Relaxed structures: I4/mcm TlSe(110) on P-4m2 AlInAs2(100) [zincblende (110)]

3 cells of TlSe(110) on 5 of AlInAs2(100), with [001] along [011]; the film is strained by +4.4% and −2.6% in the plane and −0.4% along its normal. The learned potential PET-MAD placed the film on the substrate, for up to three pairs of terminations. DFT then relaxed up to 6 Å on each side of the interface, with the rest of the substrate held and the rest of the film rigid, and the same atoms of each slab alone.

The interface (30 Al, 60 As, 30 In, 48 Se and 48 Tl atoms), relaxed in r2SCAN+rVV10:
216
Lattice="4.1398 5.8982 0 -12.4194 11.7964 0 0 0 60.48" pbc="T T F"
As -2.072 4.077 6.992
As 2.068 4.077 6.992
As -10.351 9.975 6.992
As -6.212 9.975 6.992
As -2.072 9.975 6.992
In -4.142 5.458 7.646
In -0.002 5.458 7.646
In -8.281 11.357 7.646
In -4.142 11.357 7.646
In -8.281 17.255 7.646
As 0.001 1.6 9.238
Al -2.068 2.947 9.173
As -4.139 7.498 9.238
As 0.001 7.498 9.238
Al -6.208 8.846 9.173
Al -2.068 8.846 9.173
As -8.278 13.396 9.238
As -4.139 13.396 9.238
Al -10.348 14.744 9.173
Al -6.208 14.744 9.173
As -2.066 4.267 11.295
As 2.074 4.267 11.295
In -4.136 5.884 11.334
In 0.004 5.884 11.334
As -10.346 10.165 11.295
As -6.206 10.165 11.295
As -2.066 10.165 11.295
In -8.275 11.782 11.334
In -4.136 11.782 11.334
In -8.275 17.68 11.334
As 0 1.601 13.379
Al -2.07 2.949 13.379
Al 2.07 2.949 13.379
As -4.14 7.499 13.379
As 0 7.499 13.379
Al -6.21 8.847 13.379
Al -2.07 8.847 13.379
As -8.28 13.397 13.379
As -4.14 13.397 13.379
Al -6.21 14.746 13.379
In 0 0 15.449
As -2.07 4.297 15.449
As 2.07 4.297 15.449
In -4.14 5.898 15.449
In 0 5.898 15.449
As -10.35 10.195 15.449
As -6.21 10.195 15.449
As -2.07 10.195 15.449
In -8.28 11.796 15.449
In -4.14 11.796 15.449
As 0 1.601 17.519
Al -2.07 2.949 17.519
Al 2.07 2.949 17.519
As -4.14 7.499 17.519
As 0 7.499 17.519
Al -6.21 8.847 17.519
Al -2.07 8.847 17.519
As -8.28 13.397 17.519
As -4.14 13.397 17.519
Al -6.21 14.746 17.519
In 0 0 19.588
As -2.07 4.297 19.588
As 2.07 4.297 19.588
In -4.14 5.898 19.588
In 0 5.898 19.588
As -10.35 10.195 19.588
As -6.21 10.195 19.588
As -2.07 10.195 19.588
In -8.28 11.796 19.588
In -4.14 11.796 19.588
As 0 1.601 21.658
Al -2.07 2.949 21.658
Al 2.07 2.949 21.658
As -4.14 7.499 21.658
As 0 7.499 21.658
Al -6.21 8.847 21.658
Al -2.07 8.847 21.658
As -8.28 13.397 21.658
As -4.14 13.397 21.658
Al -6.21 14.746 21.658
In 0 0 23.728
As -2.07 4.297 23.728
As 2.07 4.297 23.728
In -4.14 5.898 23.728
In 0 5.898 23.728
As -10.35 10.195 23.728
As -6.21 10.195 23.728
As -2.07 10.195 23.728
In -8.28 11.796 23.728
In -4.14 11.796 23.728
Al -6.215 14.703 25.737
As -0.002 1.595 25.812
Al -2.083 2.932 25.764
As -4.122 7.484 25.849
As -0.017 7.486 25.808
Al -6.191 8.849 25.817
Al -2.07 8.87 25.811
As -8.279 13.347 25.837
As -4.127 13.388 25.804
Al -10.335 14.728 25.778
As -10.365 10.204 27.745
As -2.102 4.29 27.812
As 2.08 4.297 27.816
In -0.01 0.038 27.932
In 0.003 5.884 27.889
As -6.213 10.174 27.919
As -2.03 10.268 27.868
In -4.16 11.818 27.905
In -8.277 11.81 27.998
In -4.114 6.025 28.067
Al -6.307 14.441 29.54
Al -2.014 2.628 29.637
Al -1.943 8.728 29.778
Al -10.333 14.623 29.778
Al -6.221 8.702 29.926
As 0.031 7.315 30.11
As -4.204 13.329 30.081
As 0.06 1.428 30.186
As -8.339 13.263 30.224
As -4.05 7.44 30.316
Tl -1.298 4.926 31.307
Tl -10.427 10.932 31.276
Tl -4.047 10.742 31.464
Se 1.771 4.346 31.753
Se -7.259 10.127 31.818
Se -1.01 10.27 31.775
Tl -1.825 8.652 33.747
Se -6.997 14.395 33.727
Se -1.72 2.445 33.834
Tl 0.949 2.784 33.788
Tl 3.088 5.768 33.78
Tl -8.422 8.652 33.785
Se -10.748 11.985 33.941
Tl -4.042 5.83 34.002
Se -1.289 6.006 33.957
Se -4.531 8.414 34.023
Tl -6.519 11.783 33.966
Se -3.78 11.96 34.174
Se 2.091 4.233 35.756
Se -0.741 10.024 35.862
Se -7.613 10.212 35.858
Tl -1.497 4.1 36.743
Tl 0.615 7.053 36.671
Tl -6.887 15.902 36.661
Tl -6.233 7.191 36.755
Tl -4.139 10.066 36.82
Tl -9.034 13.05 36.753
Se 0.01 1.27 37.507
Se -2.75 7.168 37.507
Se -5.51 13.067 37.507
Tl 1.075 2.711 39.531
Se -3.157 3.118 39.53
Se 0.415 5.32 39.529
Tl -3.816 5.727 39.53
Tl 3.084 5.727 39.53
Tl -8.585 8.609 39.531
Tl -1.685 8.609 39.531
Se -5.917 9.016 39.53
Se -9.245 11.219 39.529
Se -2.345 11.219 39.529
Tl -6.576 11.625 39.53
Se -8.676 14.914 39.53
Se 0.009 1.269 41.553
Se -2.751 7.168 41.553
Se -5.511 13.066 41.553
Tl -1.374 4.217 42.334
Tl -4.134 10.115 42.334
Tl -6.894 16.013 42.334
Tl -6.202 7.166 42.387
Tl 0.698 7.166 42.387
Tl -8.962 13.065 42.387
Se 2.08 4.219 43.169
Se -7.58 10.117 43.169
Se -0.68 10.117 43.169
Se -1.655 2.371 45.191
Tl 1.014 2.778 45.192
Tl -3.755 5.66 45.193
Tl 3.145 5.66 45.193
Se -1.087 6.067 45.192
Se -4.415 8.269 45.191
Tl -8.646 8.676 45.192
Tl -1.746 8.676 45.192
Tl -6.515 11.558 45.193
Se -10.746 11.965 45.192
Se -3.847 11.965 45.192
Se -7.175 14.168 45.191
Se 2.079 4.218 47.216
Se -7.581 10.117 47.216
Se -0.681 10.117 47.216
Tl -1.372 4.217 48.049
Tl -6.204 7.166 47.996
Tl 0.696 7.166 47.996
Tl -4.132 10.116 48.049
Tl -8.964 13.064 47.996
Tl -6.892 16.014 48.049
Se 0.009 1.265 48.92
Se -2.751 7.163 48.92
Se -5.511 13.062 48.92
Se 0.517 5.431 50.871
Se -6.013 8.896 50.879
Se 0.887 8.896 50.879
Se -9.142 11.33 50.871
Se -2.243 11.33 50.871
Se -8.772 14.794 50.879
Tl 0.912 2.794 50.967
Tl -3.649 5.631 50.962
Tl 3.25 5.631 50.962
Tl -8.747 8.692 50.967
Tl -1.848 8.692 50.967
Tl -6.409 11.529 50.962
Se 0.011 1.262 52.964
Se -2.748 7.16 52.964
Se -5.508 13.058 52.964
Tl -6.204 7.145 53.445
Tl 0.695 7.145 53.445
Tl -8.964 13.043 53.445

The strained slab of I4/mcm TlSe(110) alone (48 Se and 48 Tl atoms), relaxed in r2SCAN+rVV10:
96
Lattice="4.1398 5.8982 0 -12.4194 11.7964 0 0 0 35.84" pbc="T T F"
Tl -1.387 4.183 6.886
Tl -4.146 10.078 6.886
Tl -6.911 15.973 6.886
Se 2.078 4.193 7.362
Se -7.58 10.091 7.362
Se -0.682 10.093 7.362
Se -1.575 2.452 9.414
Tl 1.161 2.676 9.366
Tl -3.907 5.71 9.367
Tl 2.992 5.71 9.367
Se -1.171 5.933 9.409
Se -4.334 8.351 9.415
Tl -8.497 8.574 9.366
Tl -1.597 8.574 9.366
Tl -6.665 11.608 9.367
Se -10.831 11.831 9.406
Se -3.929 11.831 9.407
Se -7.094 14.248 9.416
Se 2.076 4.193 11.414
Se -7.583 10.092 11.414
Se -0.683 10.092 11.414
Tl -1.38 4.191 12.264
Tl 0.69 7.137 12.272
Tl -6.198 7.151 12.272
Tl -4.127 10.101 12.264
Tl -8.953 13.054 12.272
Tl -6.884 16.003 12.264
Se 0.008 1.25 13.064
Se -2.752 7.148 13.064
Se -5.512 13.046 13.064
Tl 1.073 2.69 15.088
Se -3.159 3.097 15.087
Se 0.413 5.3 15.086
Tl -3.818 5.707 15.087
Tl 3.082 5.707 15.087
Tl -8.587 8.588 15.088
Tl -1.687 8.588 15.088
Se -5.919 8.995 15.087
Se -9.247 11.198 15.086
Se -2.347 11.198 15.086
Tl -6.578 11.605 15.087
Se -8.678 14.894 15.087
Se 0.007 1.249 17.111
Se -2.753 7.147 17.111
Se -5.513 13.045 17.111
Tl -1.376 4.196 17.892
Tl -6.204 7.146 17.945
Tl 0.696 7.146 17.945
Tl -4.136 10.095 17.892
Tl -8.964 13.044 17.945
Tl -6.896 15.993 17.892
Se 2.078 4.199 18.726
Se -7.582 10.097 18.726
Se -0.682 10.097 18.726
Se -1.657 2.351 20.748
Tl 1.012 2.758 20.749
Se -1.089 6.046 20.749
Se -4.417 8.249 20.748
Tl -8.648 8.656 20.749
Tl -1.748 8.656 20.749
Se -10.748 11.945 20.749
Se -3.849 11.945 20.749
Se -7.177 14.147 20.748
Tl -3.757 5.639 20.75
Tl 3.143 5.639 20.75
Tl -6.517 11.538 20.75
Se 2.077 4.198 22.773
Se -7.583 10.096 22.773
Se -0.683 10.096 22.773
Tl -1.374 4.197 23.607
Tl -6.206 7.145 23.554
Tl 0.694 7.145 23.554
Tl -4.134 10.095 23.607
Tl -8.966 13.044 23.554
Tl -6.894 15.993 23.607
Se 0.007 1.245 24.477
Se -2.753 7.143 24.477
Se -5.513 13.041 24.477
Se 0.515 5.411 26.429
Se -6.015 8.876 26.436
Se 0.885 8.876 26.436
Se -9.144 11.309 26.429
Se -2.245 11.309 26.429
Se -8.774 14.774 26.436
Tl 0.91 2.774 26.525
Tl -3.651 5.611 26.519
Tl 3.248 5.611 26.519
Tl -8.749 8.672 26.525
Tl -1.85 8.672 26.525
Tl -6.411 11.509 26.519
Se 0.009 1.241 28.522
Se -2.751 7.14 28.522
Se -5.51 13.038 28.522
Tl -6.207 7.125 29.002
Tl 0.693 7.125 29.002
Tl -8.966 13.023 29.002

The interface (30 Al, 60 As, 30 In, 48 Se and 48 Tl atoms), relaxed in r2SCAN+rVV10:
216
Lattice="4.1398 5.8982 0 -12.4194 11.7964 0 0 0 60.48" pbc="T T F"
As -0.004 1.471 6.824
As -4.144 7.369 6.824
As -0.004 7.369 6.824
As -8.284 13.268 6.824
As -4.144 13.268 6.824
Al -2.074 2.555 7.567
Al -6.213 8.454 7.567
Al -2.074 8.454 7.567
Al -10.353 14.352 7.567
Al -6.213 14.352 7.567
In 0.002 0.035 9.056
In -4.138 5.933 9.056
In 0.002 5.933 9.056
In -8.278 11.831 9.056
In -4.138 11.831 9.056
As -2.07 4.321 9.234
As 2.07 4.321 9.234
As -10.349 10.22 9.234
As -6.209 10.22 9.234
As -2.07 10.22 9.234
As 0 1.577 11.221
As -4.14 7.475 11.221
As 0 7.475 11.221
As -8.28 13.373 11.221
As -4.14 13.373 11.221
Al -2.07 2.933 11.276
Al -6.21 8.831 11.276
Al -2.07 8.831 11.276
Al -10.35 14.729 11.276
Al -6.21 14.729 11.276
In 0 0 13.319
As -2.07 4.297 13.319
As 2.07 4.297 13.319
In -4.14 5.898 13.319
In 0 5.898 13.319
As -10.35 10.195 13.319
As -6.21 10.195 13.319
As -2.07 10.195 13.319
In -8.28 11.796 13.319
In -4.14 11.796 13.319
As 0 1.601 15.389
Al -2.07 2.949 15.389
Al 2.07 2.949 15.389
As -4.14 7.499 15.389
As 0 7.499 15.389
Al -6.21 8.847 15.389
Al -2.07 8.847 15.389
As -8.28 13.397 15.389
As -4.14 13.397 15.389
Al -6.21 14.746 15.389
In 0 0 17.459
As -2.07 4.297 17.459
As 2.07 4.297 17.459
In -4.14 5.898 17.459
In 0 5.898 17.459
As -10.35 10.195 17.459
As -6.21 10.195 17.459
As -2.07 10.195 17.459
In -8.28 11.796 17.459
In -4.14 11.796 17.459
As 0 1.601 19.529
Al -2.07 2.949 19.529
Al 2.07 2.949 19.529
As -4.14 7.499 19.529
As 0 7.499 19.529
Al -6.21 8.847 19.529
Al -2.07 8.847 19.529
As -8.28 13.397 19.529
As -4.14 13.397 19.529
Al -6.21 14.746 19.529
In 0 0 21.599
As -2.07 4.297 21.599
As 2.07 4.297 21.599
In -4.14 5.898 21.599
In 0 5.898 21.599
As -10.35 10.195 21.599
As -6.21 10.195 21.599
As -2.07 10.195 21.599
In -8.28 11.796 21.599
In -4.14 11.796 21.599
As 0 1.601 23.669
Al -2.07 2.949 23.669
Al 2.07 2.949 23.669
As -4.14 7.499 23.669
As 0 7.499 23.669
Al -6.21 8.847 23.669
Al -2.07 8.847 23.669
As -8.28 13.397 23.669
As -4.14 13.397 23.669
Al -6.21 14.746 23.669
As -2.061 4.29 25.733
In -4.144 5.866 25.701
In 4.131 5.899 25.73
As -10.352 10.199 25.726
As -2.079 10.171 25.743
In -8.272 11.797 25.742
In -4.132 11.807 25.749
As 2.07 4.277 25.757
In 0.011 5.905 25.757
As -6.202 10.192 25.752
As 0.001 1.643 27.797
Al -2.09 2.985 27.836
As -4.149 7.486 27.755
Al -2.07 8.842 27.836
As -8.273 13.402 27.829
As -4.12 13.435 27.812
Al -6.199 14.767 27.804
Al 2.079 2.992 27.892
As 0.007 7.483 27.855
Al -6.185 8.902 27.879
In -8.304 17.373 29.486
In -4.151 5.606 29.588
In -8.179 11.531 29.676
In -4.113 11.625 29.682
In 0.033 5.679 29.771
As -10.319 10.091 29.933
As -2.066 4.152 29.991
As -2.101 10.041 29.973
As 2.088 4.097 30.088
As -6.124 9.994 30.089
Tl -3.688 7.948 31.427
Tl -6.941 13.637 31.545
Tl -1.292 1.664 31.589
Se -0.649 7.209 32.004
Se -10.517 13.089 32.046
Se -3.935 13.177 31.977
Se -4.414 5.422 33.856
Tl -1.712 5.652 33.909
Tl -6.75 8.647 34.037
Se -7.414 11.213 34.037
Tl -11.454 11.534 34.005
Tl -4.753 11.603 33.978
Se 2.37 5.428 34.113
Se -4.03 8.993 34.072
Tl -9.645 14.607 34.09
Se -1.167 3.047 34.193
Tl 0.248 8.746 34.178
Se -6.869 14.786 34.191
Se -0.842 7.148 36.009
Se -3.566 12.978 35.986
Se -10.496 13.009 36.106
Tl -4.3 6.968 36.828
Tl 0.594 4.192 36.888
Tl -9.167 9.97 36.855
Tl -2.293 9.996 36.916
Tl -7.158 12.912 36.928
Tl 2.712 7.069 36.95
Se -2.873 4.154 37.669
Se -5.633 10.052 37.669
Se -8.393 15.951 37.669
Se 0.292 2.306 39.691
Tl -1.808 5.595 39.693
Se -6.04 6.002 39.692
Se 0.86 6.002 39.692
Se -2.468 8.204 39.691
Tl -6.699 8.611 39.692
Tl 0.201 8.611 39.692
Tl -11.468 11.493 39.693
Tl -4.568 11.493 39.693
Se -8.799 11.9 39.692
Se -5.228 14.103 39.691
Tl -9.459 14.509 39.692
Se -2.874 4.153 41.715
Se -5.634 10.052 41.715
Se -8.394 15.95 41.715
Tl 0.575 4.152 42.549
Tl -4.257 7.101 42.496
Tl 2.643 7.101 42.496
Tl -9.085 10.05 42.549
Tl -2.185 10.05 42.549
Tl -7.017 12.999 42.496
Se -0.803 7.103 43.331
Se -10.463 13.002 43.331
Se -3.563 13.002 43.331
Se -1.21 3.053 45.353
Se -4.538 5.255 45.353
Se 2.362 5.255 45.353
Tl -1.869 5.662 45.354
Tl -6.638 8.544 45.355
Tl 0.262 8.544 45.355
Se -3.97 8.951 45.353
Se -7.298 11.153 45.353
Tl -11.528 11.56 45.354
Tl -4.629 11.56 45.354
Tl -9.398 14.442 45.355
Se -6.73 14.849 45.353
Se -0.804 7.102 47.377
Se -10.464 13.001 47.377
Se -3.564 13.001 47.377
Tl 0.573 4.152 48.158
Tl -4.255 7.101 48.211
Tl 2.644 7.101 48.211
Tl -9.087 10.05 48.158
Tl -2.187 10.05 48.158
Tl -7.015 12.999 48.211
Se -2.874 4.149 49.081
Se -5.634 10.047 49.081
Se -8.394 15.945 49.081
Se 0.394 2.417 51.033
Se -6.136 5.882 51.041
Se 0.764 5.882 51.041
Se -2.366 8.315 51.033
Se -8.895 11.78 51.041
Se -5.125 14.214 51.033
Tl -1.971 5.678 51.129
Tl -6.532 8.515 51.124
Tl 0.367 8.515 51.124
Tl -11.63 11.576 51.129
Tl -4.731 11.576 51.129
Tl -9.292 14.413 51.124
Se -2.871 4.146 53.126
Se -5.631 10.044 53.126
Se -8.391 15.942 53.126
Tl 0.572 4.131 53.607
Tl -9.087 10.029 53.607
Tl -2.188 10.029 53.607
